Relaxed structures from a DFT study of Al on Mo's site at the 1/2⟨111⟩ screw dislocation in Mo (Im-3m)

They can include metastable forms and reference structures, such as a clean host or a free molecule. Learned potentials proposed many of the starting structures, and made any amorphous part.

The defect in the dipole's cell (AlMo692), relaxed in PBEsol with the first 510 atoms held:
693
Lattice="26.8772 -24.396 1.3538 26.8772 24.396 -1.3538 0 0 8.1315" pbc="T T T"
Mo 27.551 21.079 -1.038
Mo 37.763 12.198 -0.619
Mo 18.612 9.994 -0.378
Mo 33.944 9.976 -0.445
Mo 33.944 14.419 -0.445
Mo 18.619 5.584 -0.28
Mo 22.465 7.778 -0.258
Mo 30.125 7.75 -0.296
Mo 26.304 9.98 -0.275
Mo 22.466 12.197 -0.3
Mo 30.128 12.197 -0.337
Mo 26.304 14.414 -0.275
Mo 22.464 16.616 -0.258
Mo 30.125 16.645 -0.294
Mo 30.104 3.303 -0.164
Mo 26.291 5.543 -0.197
Mo 26.291 18.851 -0.195
Mo 30.104 21.093 -0.162
Mo 18.591 1.157 -0.052
Mo 9.552 3.385 -0.087
Mo 22.445 3.35 -0.132
Mo 26.25 1.105 -0.048
Mo 26.25 23.29 -0.046
Mo 9.573 7.785 0.066
Mo 18.54 -3.298 0.217
Mo 14.756 -1.093 0.219
Mo 40.31 7.77 0.152
Mo 13.46 5.582 0.335
Mo 13.452 9.99 0.295
Mo 36.489 9.981 0.348
Mo 36.489 14.414 0.348
Mo 4.481 -1.073 0.375
Mo 50.574 -1.123 0.409
Mo 14.707 -5.544 0.492
Mo 8.275 1.167 0.533
Mo 17.328 7.789 0.514
Mo 32.672 7.75 0.537
Mo 32.672 12.197 0.495
Mo 32.671 16.646 0.538
Mo 4.43 3.369 0.609
Mo 21.183 9.991 0.593
Mo 28.854 9.975 0.601
Mo 25.027 12.197 0.622
Mo 21.183 14.403 0.593
Mo 28.854 14.42 0.602
Mo 10.887 -7.77 0.749
Mo 13.476 1.164 0.683
Mo 17.332 3.379 0.684
Mo 28.844 5.531 0.683
Mo 46.68 5.524 0.719
Mo 21.181 5.573 0.682
Mo 25.023 7.767 0.661
Mo 25.022 16.627 0.661
Mo 28.843 18.864 0.685
Mo 10.882 -3.336 0.824
Mo 28.804 1.088 0.845
Mo 24.998 3.333 0.777
Mo 8.274 5.585 0.841
Mo 24.997 21.062 0.779
Mo 24.946 -1.106 0.948
Mo 21.143 1.14 0.86
Mo 42.856 7.758 0.922
Mo 7.066 -5.528 0.996
Mo 17.288 -1.068 1.019
Mo 24.905 -18.852 1.096
Mo 24.905 -5.544 1.097
Mo 21.092 -3.304 1.065
Mo 12.16 3.405 1.129
Mo 12.16 7.783 1.13
Mo 39.037 9.986 1.128
Mo 32.578 -18.811 1.182
Mo 21.071 -16.646 1.194
Mo 28.732 -16.617 1.158
Mo 24.893 -14.415 1.175
Mo 21.069 -12.198 1.237
Mo 28.731 -12.198 1.2
Mo 24.893 -9.98 1.175
Mo 21.071 -7.75 1.196
Mo 28.732 -7.779 1.159
Mo 7.031 -1.067 1.238
Mo 17.253 -14.42 1.345
Mo 32.585 -14.402 1.279
Mo 17.252 -9.977 1.346
Mo 17.254 -5.528 1.26
Mo 35.217 7.758 1.334
Mo 16.033 9.992 1.327
Mo 35.216 12.198 1.302
Mo 35.217 16.638 1.335
Mo 13.438 -3.337 1.432
Mo 3.176 1.141 1.397
Mo 49.269 1.088 1.41
Mo 16.046 5.584 1.418
Mo 31.4 9.973 1.448
Mo 31.4 14.422 1.449
Mo 13.434 -12.198 1.52
Mo 13.433 -7.771 1.506
Mo 31.394 5.524 1.536
Mo 19.9 7.787 1.502
Mo 23.747 9.985 1.53
Mo 19.897 12.197 1.456
Mo 27.58 12.197 1.513
Mo 23.747 14.409 1.53
Mo 31.394 18.871 1.538
Mo 10.846 1.166 1.581
Mo 6.988 3.379 1.576
Mo 19.891 3.368 1.649
Mo 23.737 5.558 1.61
Mo 27.576 7.757 1.552
Mo 27.576 16.637 1.553
Mo 23.736 18.836 1.611
Mo 16.045 1.166 1.726
Mo 27.551 3.316 1.671
Mo 27.551 21.079 1.672
Mo 27.5 -23.273 1.845
Mo 9.613 -5.544 1.763
Mo 27.5 -1.123 1.845
Mo 23.697 1.122 1.766
Mo 23.645 -21.079 1.938
Mo 23.645 -3.317 1.94
Mo 19.838 -1.074 1.882
Mo 10.861 5.582 1.923
Mo 41.585 9.981 1.909
Mo 27.46 -18.837 2
Mo 27.46 -5.559 2.001
Mo 5.78 -3.297 2.04
Mo 9.564 -1.092 2.039
Mo 23.621 -16.638 2.058
Mo 31.297 -16.608 2.109
Mo 27.449 -14.409 2.081
Mo 23.616 -12.198 2.098
Mo 27.449 -9.986 2.081
Mo 23.62 -7.758 2.059
Mo 19.802 -5.525 2.075
Mo 15.989 -3.308 2.129
Mo 37.763 7.77 2.105
Mo 37.763 12.198 2.091
Mo 19.796 -14.423 2.162
Mo 31.3 -12.198 2.155
Mo 19.796 -9.974 2.163
Mo 1.927 -1.089 2.201
Mo 14.747 7.785 2.193
Mo 35.164 -14.403 2.285
Mo 15.981 -12.198 2.309
Mo 15.98 -7.759 2.277
Mo 51.823 1.105 2.303
Mo 5.729 1.157 2.31
Mo 14.768 3.384 2.347
Mo 18.612 9.994 2.332
Mo 33.944 9.976 2.265
Mo 33.944 14.419 2.266
Mo 47.969 3.303 2.419
Mo 18.619 5.584 2.431
Mo 30.125 7.75 2.415
Mo 26.304 9.98 2.436
Mo 22.466 12.197 2.411
Mo 30.128 12.197 2.373
Mo 26.304 14.414 2.436
Mo 30.125 16.645 2.417
Mo 12.16 -9.986 2.483
Mo 12.16 -5.555 2.483
Mo 12.159 -1.109 2.486
Mo 30.104 3.303 2.546
Mo 26.291 5.543 2.514
Mo 22.465 7.778 2.452
Mo 22.464 16.616 2.452
Mo 26.291 18.851 2.515
Mo 30.104 21.093 2.549
Mo 9.552 3.385 2.624
Mo 22.445 3.35 2.579
Mo 26.25 1.105 2.663
Mo 18.591 1.157 2.659
Mo 26.25 23.29 2.665
Mo 26.199 -21.062 2.832
Mo 8.331 -3.307 2.838
Mo 26.198 -3.333 2.834
Mo 22.392 -1.089 2.766
Mo 9.573 7.785 2.777
Mo 22.353 -18.865 2.926
Mo 30.016 -18.822 2.929
Mo 26.174 -16.628 2.949
Mo 26.174 -7.768 2.95
Mo 22.352 -5.531 2.928
Mo 18.54 -3.298 2.928
Mo 14.756 -1.093 2.93
Mo 40.31 7.77 2.862
Mo 22.342 -14.42 3.009
Mo 30.013 -14.404 3.018
Mo 26.17 -12.198 2.989
Mo 22.342 -9.975 3.01
Mo 30.013 -9.992 3.018
Mo 13.46 5.582 3.046
Mo 13.452 9.99 3.005
Mo 18.525 -16.647 3.072
Mo 33.869 -16.606 3.099
Mo 18.525 -12.198 3.116
Mo 18.525 -7.75 3.074
Mo 4.481 -1.073 3.086
Mo 50.574 -1.123 3.12
Mo 36.489 9.981 3.058
Mo 36.489 14.414 3.059
Mo 14.707 -5.544 3.203
Mo 8.275 1.167 3.243
Mo 17.328 7.789 3.224
Mo 32.672 7.75 3.247
Mo 32.672 12.197 3.205
Mo 32.671 16.646 3.249
Mo 37.745 -14.406 3.317
Mo 14.708 -9.982 3.263
Mo 4.43 3.369 3.32
Mo 21.183 9.991 3.303
Mo 28.854 9.975 3.312
Mo 25.027 12.197 3.332
Mo 21.183 14.403 3.303
Mo 28.854 14.42 3.313
Mo 13.476 1.164 3.394
Mo 17.332 3.379 3.394
Mo 28.844 5.531 3.393
Mo 46.68 5.524 3.429
Mo 21.181 5.573 3.393
Mo 25.023 7.767 3.371
Mo 25.022 16.627 3.372
Mo 28.844 18.864 3.396
Mo 10.887 -7.77 3.459
Mo 10.882 -3.336 3.535
Mo 24.998 3.333 3.488
Mo 24.997 21.062 3.489
Mo 21.143 1.14 3.571
Mo 28.804 1.088 3.556
Mo 8.274 5.585 3.552
Mo 42.856 7.758 3.633
Mo 28.753 -21.045 3.743
Mo 7.066 -5.528 3.707
Mo 17.288 -1.068 3.73
Mo 24.946 -1.106 3.658
Mo 24.905 -18.852 3.806
Mo 24.905 -5.544 3.808
Mo 21.092 -3.304 3.775
Mo 12.16 3.405 3.839
Mo 12.16 7.783 3.84
Mo 39.037 9.986 3.839
Mo 32.578 -18.811 3.893
Mo 21.071 -16.646 3.905
Mo 28.732 -16.617 3.869
Mo 24.893 -14.415 3.885
Mo 21.069 -12.198 3.948
Mo 28.731 -12.198 3.911
Mo 24.893 -9.98 3.886
Mo 21.071 -7.75 3.906
Mo 28.732 -7.779 3.869
Mo 7.031 -1.067 3.949
Mo 32.585 -14.402 3.989
Mo 17.254 -5.528 3.97
Mo 35.217 7.758 4.045
Mo 16.033 9.992 4.037
Mo 35.216 12.198 4.013
Mo 35.217 16.638 4.045
Mo 17.253 -14.42 4.055
Mo 17.253 -9.977 4.056
Mo 13.438 -3.337 4.143
Mo 3.176 1.141 4.108
Mo 49.269 1.088 4.12
Mo 16.046 5.584 4.129
Mo 13.434 -12.198 4.23
Mo 13.433 -7.771 4.217
Mo 31.394 5.524 4.246
Mo 19.9 7.787 4.213
Mo 23.747 9.985 4.24
Mo 31.4 9.973 4.158
Mo 19.897 12.197 4.166
Mo 27.58 12.197 4.223
Mo 23.747 14.409 4.24
Mo 31.4 14.422 4.159
Mo 31.394 18.871 4.248
Mo 10.846 1.166 4.292
Mo 6.988 3.379 4.286
Mo 23.737 5.558 4.321
Mo 27.576 7.757 4.262
Mo 27.576 16.637 4.264
Mo 23.736 18.836 4.321
Mo 16.045 1.166 4.437
Mo 27.551 3.316 4.381
Mo 19.891 3.368 4.359
Mo 27.551 21.079 4.383
Mo 9.613 -5.544 4.473
Mo 23.697 1.122 4.476
Mo 27.5 -23.273 4.556
Mo 23.645 -21.079 4.649
Mo 19.838 -1.074 4.593
Mo 27.5 -1.123 4.556
Mo 10.861 5.582 4.634
Mo 41.585 9.981 4.619
Mo 27.46 -18.837 4.71
Mo 27.46 -5.559 4.711
Mo 23.645 -3.317 4.651
Mo 9.564 -1.092 4.749
Mo 23.621 -16.638 4.768
Mo 31.297 -16.608 4.82
Mo 27.449 -14.409 4.792
Mo 23.616 -12.198 4.809
Mo 27.449 -9.986 4.792
Mo 23.62 -7.758 4.77
Mo 19.802 -5.525 4.785
Mo 5.78 -3.298 4.751
Mo 15.989 -3.308 4.839
Mo 37.763 7.77 4.815
Mo 37.763 12.198 4.802
Mo 19.796 -14.423 4.873
Mo 31.3 -12.198 4.865
Mo 19.796 -9.974 4.874
Mo 1.927 -1.089 4.911
Mo 14.747 7.785 4.903
Mo 35.164 -14.403 4.996
Mo 15.981 -12.198 5.019
Mo 15.98 -7.759 4.987
Mo 51.823 1.105 5.013
Mo 5.729 1.157 5.021
Mo 18.612 9.994 5.043
Mo 33.944 9.976 4.976
Mo 33.944 14.419 4.976
Mo 47.969 3.303 5.129
Mo 14.768 3.384 5.058
Mo 18.619 5.584 5.141
Mo 30.125 7.75 5.125
Mo 26.304 9.98 5.146
Mo 22.466 12.197 5.121
Mo 30.128 12.197 5.084
Mo 26.304 14.414 5.146
Mo 30.125 16.645 5.127
Mo 12.16 -9.986 5.193
Mo 12.16 -5.555 5.193
Mo 12.159 -1.109 5.196
Mo 26.291 5.543 5.224
Mo 22.465 7.778 5.163
Mo 22.464 16.616 5.163
Mo 26.291 18.851 5.226
Mo 30.104 3.303 5.257
Mo 9.552 3.385 5.334
Mo 22.445 3.35 5.289
Mo 30.104 21.093 5.259
Mo 26.25 1.105 5.373
Mo 18.591 1.157 5.369
Mo 26.25 23.29 5.375
Mo 26.199 -21.062 5.543
Mo 8.331 -3.307 5.549
Mo 26.198 -3.333 5.544
Mo 22.392 -1.089 5.476
Mo 9.573 7.785 5.487
Mo 22.353 -18.865 5.636
Mo 30.016 -18.822 5.64
Mo 22.352 -5.531 5.639
Mo 18.54 -3.298 5.638
Mo 14.756 -1.093 5.64
Mo 40.31 7.77 5.573
Mo 26.174 -16.628 5.66
Mo 22.342 -14.42 5.719
Mo 30.013 -14.404 5.729
Mo 26.17 -12.198 5.7
Mo 22.342 -9.975 5.72
Mo 30.013 -9.992 5.729
Mo 26.174 -7.768 5.661
Mo 13.452 9.99 5.716
Mo 18.525 -16.647 5.783
Mo 33.869 -16.606 5.809
Mo 18.525 -12.198 5.827
Mo 18.525 -7.75 5.785
Mo 4.481 -1.073 5.796
Mo 50.574 -1.123 5.83
Mo 13.46 5.582 5.756
Mo 36.489 9.981 5.769
Mo 36.489 14.414 5.769
Mo 14.707 -5.544 5.913
Mo 17.328 7.789 5.935
Mo 32.672 12.197 5.916
Mo 37.745 -14.406 6.027
Mo 14.708 -9.982 5.973
Mo 8.275 1.167 5.954
Mo 4.43 3.369 6.03
Mo 32.672 7.75 5.958
Mo 21.183 9.991 6.014
Mo 28.854 9.975 6.022
Mo 25.027 12.197 6.043
Mo 21.183 14.403 6.014
Mo 28.854 14.42 6.024
Mo 32.671 16.646 5.96
Mo 13.476 1.164 6.105
Mo 17.332 3.379 6.105
Mo 28.844 5.531 6.104
Mo 46.68 5.524 6.14
Mo 21.181 5.573 6.103
Mo 25.023 7.767 6.082
Mo 25.022 16.627 6.083
Mo 28.844 18.864 6.107
Mo 10.887 -7.77 6.17
Mo 10.882 -3.336 6.245
Mo 24.998 3.333 6.198
Mo 24.997 21.062 6.2
Mo 21.143 1.14 6.281
Mo 28.804 1.088 6.266
Mo 8.274 5.585 6.262
Mo 42.856 7.758 6.343
Mo 7.066 -5.528 6.417
Mo 17.288 -1.068 6.44
Mo 24.946 -1.106 6.369
Mo 28.753 -21.045 6.454
Mo 24.905 -18.852 6.517
Mo 24.905 -5.544 6.518
Mo 21.092 -3.304 6.486
Mo 39.037 9.986 6.549
Mo 32.578 -18.811 6.603
Mo 21.071 -16.646 6.615
Mo 28.732 -16.617 6.579
Mo 24.893 -14.415 6.596
Mo 28.731 -12.198 6.621
Mo 24.893 -9.98 6.596
Mo 21.071 -7.75 6.617
Mo 28.732 -7.779 6.58
Mo 12.16 3.405 6.55
Mo 12.16 7.783 6.551
Mo 32.585 -14.402 6.7
Mo 21.069 -12.198 6.658
Mo 17.254 -5.528 6.681
Mo 7.031 -1.067 6.659
Mo 16.033 9.992 6.748
Mo 35.216 12.198 6.724
Mo 17.253 -14.42 6.766
Mo 17.253 -9.977 6.767
Mo 3.176 1.141 6.819
Mo 49.269 1.088 6.83
Mo 16.046 5.584 6.839
Mo 35.217 7.758 6.756
Mo 35.217 16.638 6.756
Mo 13.434 -12.198 6.941
Mo 13.433 -7.771 6.927
Mo 13.438 -3.337 6.854
Mo 19.9 7.787 6.924
Mo 31.4 9.973 6.869
Mo 19.897 12.197 6.877
Mo 27.58 12.197 6.934
Mo 31.4 14.422 6.87
Mo 10.846 1.166 7.003
Mo 6.988 3.379 6.997
Mo 31.394 5.524 6.957
Mo 23.737 5.558 7.032
Mo 27.576 7.757 6.973
Mo 23.747 9.985 6.951
Mo 23.747 14.409 6.951
Mo 27.576 16.637 6.974
Mo 23.736 18.836 7.032
Mo 31.394 18.871 6.959
Mo 16.045 1.166 7.148
Mo 27.551 3.316 7.092
Mo 19.891 3.368 7.07
Mo 9.613 -5.544 7.184
Mo 23.697 1.122 7.187
Mo 27.5 -23.273 7.266
Mo 19.838 -1.074 7.304
Mo 27.5 -1.123 7.266
Mo 10.861 5.582 7.345
Mo 41.585 9.981 7.329
Mo 23.645 -21.079 7.359
Mo 27.46 -18.837 7.421
Mo 27.46 -5.559 7.421
Mo 23.645 -3.317 7.361
Mo 23.621 -16.638 7.479
Mo 31.297 -16.608 7.53
Mo 27.449 -14.409 7.502
Mo 23.616 -12.198 7.519
Mo 27.449 -9.986 7.502
Mo 23.62 -7.758 7.48
Mo 19.802 -5.525 7.496
Mo 5.78 -3.297 7.462
Mo 15.989 -3.308 7.55
Mo 9.564 -1.092 7.46
Mo 37.763 7.77 7.526
Mo 19.796 -14.423 7.583
Mo 31.3 -12.198 7.575
Mo 19.796 -9.974 7.584
Mo 1.927 -1.089 7.622
Mo 14.747 7.785 7.614
Mo 35.164 -14.403 7.705
Mo 15.981 -12.198 7.729
Mo 15.98 -7.759 7.698
Mo 51.823 1.105 7.724
Mo 5.729 1.157 7.732
Mo 47.969 3.303 7.84
Mo 14.768 3.384 7.769
Mo 12.16 -9.986 7.904
Mo 12.16 -5.555 7.904
Mo 12.159 -1.109 7.907
Mo 22.392 -1.089 8.187
Mo 26.199 -21.062 8.253
Mo 22.353 -18.865 8.346
Mo 22.352 -5.531 8.349
Mo 8.33 -3.307 8.26
Mo 26.198 -3.333 8.254
Mo 30.016 -18.822 8.35
Mo 26.174 -16.628 8.37
Mo 22.342 -14.42 8.429
Mo 30.013 -14.404 8.439
Mo 26.17 -12.198 8.41
Mo 22.342 -9.975 8.43
Mo 30.013 -9.992 8.439
Mo 26.174 -7.768 8.371
Mo 18.525 -16.647 8.493
Mo 33.869 -16.606 8.519
Mo 18.525 -12.198 8.537
Mo 18.525 -7.75 8.495
Mo 37.745 -14.406 8.737
Mo 14.708 -9.982 8.684
Mo 28.753 -21.045 9.164
Mo 14.742 12.196 -0.549
Mo 18.612 14.402 -0.377
Mo 44.131 5.528 -0.095
Mo 40.313 3.339 0.078
Mo 33.873 -3.382 0.21
Mo 37.746 -1.166 0.18
Mo 46.759 -3.369 0.298
Mo 42.914 -1.162 0.383
Mo 36.49 5.544 0.406
Mo 46.713 1.072 0.529
Mo 17.321 12.198 0.468
Mo 37.744 -9.993 0.605
Mo 37.737 -5.634 0.579
Mo 36.449 1.087 0.671
Mo 32.657 3.297 0.681
Mo 21.179 18.822 0.685
Mo 41.627 -7.791 0.84
Mo 42.867 3.307 0.775
Mo 32.613 -1.159 0.943
Mo 41.654 -3.379 1.017
Mo 28.755 -3.35 1.029
Mo 45.491 -5.584 1.077
Mo 39.038 1.116 1.128
Mo 39.036 5.556 1.128
Mo 32.582 -5.583 1.174
Mo 36.502 -3.385 1.214
Mo 49.321 -3.35 1.224
Mo 32.584 -9.995 1.277
Mo 45.462 -1.159 1.308
Mo 16.034 14.402 1.328
Mo 36.455 -12.2 1.449
Mo 36.448 -7.791 1.416
Mo 35.207 3.308 1.479
Mo 19.898 16.61 1.505
Mo 40.33 -9.993 1.65
Mo 41.63 1.1 1.583
Mo 45.417 3.296 1.573
Mo 40.331 -5.567 1.68
Mo 31.362 1.072 1.724
Mo 41.584 5.545 1.85
Mo 44.203 -7.789 1.87
Mo 35.164 -1.172 1.869
Mo 31.312 -3.369 1.956
Mo 44.2 -3.378 2.046
Mo 31.298 -7.786 2.107
Mo 40.366 -1.144 2.084
Mo 35.154 -5.581 2.183
Mo 48.018 -1.142 2.217
Mo 37.758 3.337 2.175
Mo 14.742 12.195 2.16
Mo 35.16 -9.997 2.285
Mo 33.944 5.526 2.35
Mo 18.615 14.4 2.331
Mo 44.164 1.068 2.38
Mo 39.037 -12.198 2.483
Mo 39.043 -7.788 2.486
Mo 39.058 -3.4 2.514
Mo 33.915 1.066 2.581
Mo 44.131 5.527 2.616
Mo 30.056 -1.14 2.746
Mo 42.925 -5.587 2.784
Mo 40.317 3.342 2.79
Mo 30.017 -5.574 2.924
Mo 33.886 -3.378 2.905
Mo 37.73 -1.152 2.89
Mo 46.763 -3.368 3.011
Mo 33.876 -12.197 3.142
Mo 33.871 -7.789 3.09
Mo 42.922 -1.16 3.101
Mo 36.49 5.545 3.116
Mo 46.713 1.071 3.24
Mo 17.321 12.198 3.179
Mo 37.743 -9.99 3.313
Mo 37.737 -5.585 3.273
Mo 36.444 1.09 3.383
Mo 32.656 3.297 3.392
Mo 21.179 18.821 3.397
Mo 41.619 -7.778 3.545
Mo 42.867 3.309 3.488
Mo 41.648 -3.378 3.723
Mo 28.754 -3.35 3.74
Mo 32.612 -1.161 3.654
Mo 45.49 -5.581 3.787
Mo 39.037 1.12 3.837
Mo 39.036 5.555 3.839
Mo 32.584 -5.58 3.886
Mo 36.426 -3.378 3.949
Mo 49.319 -3.351 3.935
Mo 32.582 -9.995 3.989
Mo 45.462 -1.161 4.019
Mo 16.037 14.399 4.036
Mo 36.454 -7.778 4.128
Mo 36.455 -12.201 4.161
Mo 35.207 3.31 4.189
Mo 19.898 16.609 4.214
Mo 41.63 1.089 4.291
Mo 45.418 3.296 4.283
Mo 40.331 -9.989 4.361
Mo 40.336 -5.585 4.4
Mo 31.36 1.072 4.434
Mo 44.202 -7.789 4.583
Mo 35.152 -1.159 4.572
Mo 41.584 5.545 4.561
Mo 31.31 -3.368 4.664
Mo 31.298 -7.786 4.816
Mo 44.187 -3.378 4.768
Mo 40.342 -1.154 4.78
Mo 35.147 -5.586 4.888
Mo 48.018 -1.141 4.929
Mo 37.757 3.342 4.886
Mo 14.742 12.196 4.872
Mo 35.162 -9.994 4.993
Mo 18.613 14.401 5.044
Mo 44.16 1.065 5.094
Mo 33.943 5.527 5.06
Mo 39.037 -12.198 5.192
Mo 39.031 -7.788 5.187
Mo 39.016 -3.4 5.16
Mo 33.91 1.069 5.294
Mo 44.13 5.526 5.327
Mo 42.919 -5.581 5.489
Mo 30.056 -1.141 5.458
Mo 40.316 3.337 5.501
Mo 30.017 -5.573 5.636
Mo 33.873 -3.378 5.626
Mo 37.706 -1.142 5.585
Mo 46.761 -3.369 5.718
Mo 33.87 -7.789 5.803
Mo 42.91 -1.172 5.804
Mo 36.489 5.545 5.827
Mo 33.876 -12.197 5.854
Mo 17.323 12.195 5.889
Mo 37.744 -9.993 6.025
Mo 37.743 -5.567 5.994
Mo 46.712 1.071 5.95
Mo 36.444 1.101 6.092
Mo 32.656 3.297 6.102
Mo 21.178 18.822 6.106
Mo 42.867 3.308 6.197
Mo 41.626 -7.792 6.257
Mo 32.612 -1.159 6.366
Mo 45.491 -5.584 6.499
Mo 41.571 -3.386 6.458
Mo 28.752 -3.349 6.451
Mo 39.036 1.116 6.545
Mo 39.036 5.557 6.549
Mo 32.582 -5.583 6.596
Mo 49.318 -3.35 6.646
Mo 32.585 -9.993 6.698
Mo 36.42 -3.38 6.655
Mo 45.461 -1.16 6.73
Mo 16.033 14.404 6.748
Mo 36.446 -7.791 6.833
Mo 36.455 -12.199 6.87
Mo 35.207 3.307 6.901
Mo 19.899 16.609 6.925
Mo 41.625 1.086 7.003
Mo 45.417 3.297 6.994
Mo 40.33 -9.993 7.069
Mo 40.335 -5.634 7.093
Mo 31.361 1.072 7.146
Mo 44.202 -7.789 7.29
Mo 35.161 -1.161 7.29
Mo 41.583 5.544 7.271
Mo 31.313 -3.368 7.376
Mo 31.298 -7.786 7.527
Mo 44.201 -3.382 7.463
Mo 40.327 -1.166 7.49
Mo 35.151 -5.586 7.604
Mo 48.017 -1.142 7.639
Mo 37.761 3.339 7.598
Mo 35.163 -9.991 7.704
Mo 44.159 1.064 7.8
Mo 33.942 5.528 7.771
Mo 39.037 -12.2 7.903
Mo 39.037 -7.808 7.902
Al 39.036 -3.472 7.902
Mo 33.915 1.064 8.005
Mo 42.922 -5.587 8.201
Mo 30.057 -1.141 8.168
Mo 30.018 -5.573 8.346
Mo 33.871 -7.788 8.515
Mo 33.874 -12.2 8.563
